Relaxed structures: P-3m1 NiTe2(0001) on Im-3m W(110)

6 cells of NiTe2(0001) on 11 of W(110), with [1-100] along [3-3-1]; the film is strained by +3.7% and −2.8% in the plane and −0.2% along its normal. The learned potential PET-MAD placed the film on the substrate, for up to three pairs of terminations. DFT then relaxed up to 6 Å on each side of the interface, with the rest of the substrate held and the rest of the film rigid, and the same atoms of each slab alone.

The interface (18 Ni, 36 Te and 66 W atoms), relaxed in r2SCAN+rVV10:
120
Lattice="-6.3832 2.5792 0 -4.5594 -10.3168 0 0 0 40.32" pbc="T T F"
W -6.382 -9.024 6.781
W -10.03 -6.445 6.781
W -7.294 -6.445 6.781
W -4.559 -6.445 6.781
W -8.206 -3.866 6.781
W -5.47 -3.866 6.781
W -2.735 -3.866 6.781
W -6.382 -1.287 6.781
W -3.647 -1.287 6.781
W -0.911 -1.287 6.781
W -4.559 1.292 6.781
W -4.558 -10.315 8.932
W -8.206 -7.736 8.932
W -5.47 -7.736 8.932
W -9.118 -5.157 8.932
W -6.382 -5.157 8.932
W -3.646 -5.157 8.932
W -7.294 -2.578 8.932
W -4.558 -2.578 8.932
W -1.823 -2.578 8.932
W -5.47 0.001 8.932
W -2.734 0.001 8.932
W -6.383 -9.027 11.16
W -10.031 -6.448 11.16
W -7.295 -6.448 11.16
W -4.559 -6.448 11.16
W -8.207 -3.869 11.16
W -5.471 -3.869 11.16
W -2.736 -3.869 11.16
W -6.383 -1.29 11.16
W -3.647 -1.29 11.16
W -0.912 -1.29 11.16
W -4.559 1.29 11.16
W -8.212 -7.734 13.39
W -5.471 -7.737 13.395
W -9.122 -5.156 13.404
W -6.388 -5.154 13.408
W -3.649 -5.162 13.411
W -7.299 -2.587 13.412
W -4.564 -2.587 13.407
W -1.83 -2.587 13.398
W -5.477 -0.007 13.393
W -2.74 -0.004 13.387
W -0.006 0 13.393
W -6.404 -9.041 15.601
W -4.572 -6.462 15.638
W -10.028 -6.447 15.643
W -7.303 -6.445 15.62
W -2.735 -3.872 15.645
W -6.393 -1.296 15.641
W -3.661 -1.301 15.627
W -0.909 -1.278 15.609
W -4.569 1.29 15.596
W -8.213 -3.865 15.692
W -5.474 -3.872 15.67
W -5.516 -7.766 17.768
W -8.236 -7.747 17.8
W -6.387 -5.181 17.843
W -1.821 -2.566 17.792
W -5.486 0.008 17.785
W -2.756 0.007 17.797
W -0.023 -0.012 17.834
W -9.121 -5.179 17.871
W -3.66 -5.175 17.873
W -7.287 -2.588 17.921
W -4.565 -2.579 17.852
Te -4.479 -6.868 20.077
Te -2.917 -3.624 20.057
Te -7.044 -4.235 20.334
Te -5.449 -0.893 20.322
Te -1.629 -0.178 20.303
Te -8.665 -7.603 20.434
Ni -8.944 -5.403 21.66
Ni -7.347 -2.027 21.683
Ni -5.917 1.445 21.713
Ni -6.628 -8.454 21.846
Ni -3.427 -1.546 21.814
Ni -5.047 -5.029 21.852
Te -4.462 -9.155 22.947
Te -2.857 -5.8 22.961
Te -1.323 -2.413 22.965
Te -6.896 -6.297 23.067
Te -5.243 -2.889 23.057
Te -3.912 0.594 23.068
Te -8.86 -7.417 25.727
Te -4.908 -6.987 25.727
Te -7.34 -3.978 25.727
Te -3.388 -3.548 25.727
Te -5.82 -0.539 25.727
Te -1.868 -0.109 25.727
Ni -6.751 -8.252 27.025
Ni -9.183 -5.243 27.025
Ni -5.231 -4.813 27.025
Ni -7.663 -1.804 27.025
Ni -3.711 -1.374 27.025
Ni -6.143 1.635 27.025
Te -4.64 -9.089 28.321
Te -7.072 -6.08 28.321
Te -3.12 -5.65 28.321
Te -5.552 -2.641 28.321
Te -1.601 -2.211 28.321
Te -4.032 0.798 28.321
Te -8.974 -7.288 31.039
Te -5.022 -6.858 31.039
Te -7.454 -3.849 31.039
Te -3.502 -3.419 31.039
Te -5.934 -0.41 31.039
Te -1.983 0.02 31.039
Ni -6.872 -8.111 32.312
Ni -9.304 -5.102 32.312
Ni -5.352 -4.672 32.312
Ni -7.784 -1.663 32.312
Ni -3.832 -1.233 32.312
Ni -6.264 1.776 32.312
Te -4.774 -8.935 33.63
Te -7.206 -5.926 33.63
Te -3.254 -5.496 33.63
Te -5.686 -2.487 33.63
Te -1.734 -2.057 33.63
Te -4.166 0.952 33.63

The strained slab of P-3m1 NiTe2(0001) alone (18 Ni and 36 Te atoms), relaxed in r2SCAN+rVV10:
54
Lattice="-6.3832 2.5792 0 -4.5594 -10.3168 0 0 0 26.88" pbc="T T F"
Te -8.683 -7.646 6.804
Te -4.731 -7.216 6.804
Te -7.163 -4.207 6.804
Te -3.211 -3.777 6.804
Te -5.643 -0.768 6.804
Te -1.691 -0.339 6.804
Ni -6.588 -8.473 8.11
Ni -9.02 -5.464 8.11
Ni -5.068 -5.034 8.11
Ni -7.5 -2.025 8.109
Ni -3.549 -1.595 8.11
Ni -5.98 1.414 8.11
Te -4.494 -9.294 9.368
Te -6.926 -6.285 9.367
Te -2.974 -5.855 9.367
Te -5.406 -2.846 9.367
Te -1.455 -2.416 9.368
Te -3.886 0.593 9.368
Te -8.829 -7.487 12.145
Te -4.877 -7.058 12.145
Te -7.309 -4.049 12.145
Te -3.357 -3.619 12.145
Te -5.789 -0.61 12.145
Te -1.838 -0.18 12.145
Ni -6.72 -8.323 13.443
Ni -9.152 -5.314 13.443
Ni -5.2 -4.884 13.443
Ni -7.632 -1.875 13.443
Ni -3.681 -1.445 13.443
Ni -6.112 1.564 13.443
Te -4.609 -9.159 14.739
Te -7.041 -6.15 14.739
Te -3.09 -5.721 14.739
Te -5.521 -2.712 14.739
Te -1.57 -2.282 14.739
Te -4.001 0.727 14.739
Te -8.943 -7.359 17.457
Te -4.991 -6.929 17.457
Te -7.423 -3.92 17.457
Te -3.472 -3.49 17.457
Te -5.903 -0.481 17.457
Te -1.952 -0.051 17.457
Ni -6.841 -8.182 18.73
Ni -9.273 -5.173 18.73
Ni -5.321 -4.743 18.73
Ni -7.753 -1.734 18.73
Ni -3.802 -1.304 18.73
Ni -6.233 1.705 18.73
Te -4.743 -9.006 20.048
Te -7.175 -5.997 20.048
Te -3.223 -5.567 20.048
Te -5.655 -2.558 20.048
Te -1.704 -2.128 20.048
Te -4.135 0.881 20.048
